Relaxed structures: Fm-3m BaO(100) on P4/nmm Bi2OS2(001)

1 cell of BaO(100) on 1 of Bi2OS2(001), with [01-1] along [100]; the film is strained by +1.3% and +1.3% in the plane and −0.6% along its normal. The learned potential PET-MAD placed the film on the substrate, for up to three pairs of terminations. DFT then relaxed up to 6 Å on each side of the interface, with the rest of the substrate held and the rest of the film rigid, and the same atoms of each slab alone.

The interface (7 Ba, 8 Bi, 11 O and 8 S atoms), relaxed in r2SCAN+rVV10:
34
Lattice="3.9508 0 0 0 3.9508 0 0 0 57.6" pbc="T T F"
S 0.004 1.98 6.664
Bi 1.967 0.002 7.007
S 1.976 0.002 9.493
Bi 0 1.975 10.828
O 0 0 12.082
O 1.975 1.975 12.082
Bi 1.975 0 13.337
S 0 1.975 14.689
Bi 0 1.975 17.192
S 1.975 0 17.554
S 0 1.975 20.531
Bi 1.975 0 20.893
S 1.975 0 23.396
Bi 0 1.975 24.748
O 0 0 26.003
O 1.975 1.975 26.003
Bi 1.975 0 27.257
S 3.95 1.976 28.603
Bi 3.949 1.978 31.111
S 1.974 0.001 31.205
Ba 1.972 3.949 34.443
O 3.945 1.982 34.487
O 1.971 0.002 37.125
Ba 3.947 1.973 37.154
Ba 1.971 0 39.894
O 3.947 1.975 39.894
O 1.971 0 42.636
Ba 3.947 1.975 42.636
Ba 1.971 0 45.378
O 3.947 1.975 45.378
Ba 3.95 1.979 48.135
O 1.961 0.003 48.191
O 3.94 1.965 50.708
Ba 1.97 3.949 50.835

The strained slab of Fm-3m BaO(100) alone (7 Ba and 7 O atoms), relaxed in r2SCAN+rVV10:
14
Lattice="3.9508 0 0 0 3.9508 0 0 0 30.24" pbc="T T F"
Ba 1.96 0.003 6.927
O 3.929 1.972 7.053
O 1.968 3.95 9.549
Ba 3.94 1.981 9.624
O 3.949 1.975 12.381
Ba 1.974 3.95 12.381
Ba 3.949 1.975 15.123
O 1.974 3.95 15.123
O 3.949 1.975 17.865
Ba 1.974 3.95 17.865
Ba 0.002 1.979 20.622
O 1.963 0.002 20.678
O 3.942 1.964 23.195
Ba 1.972 3.949 23.322
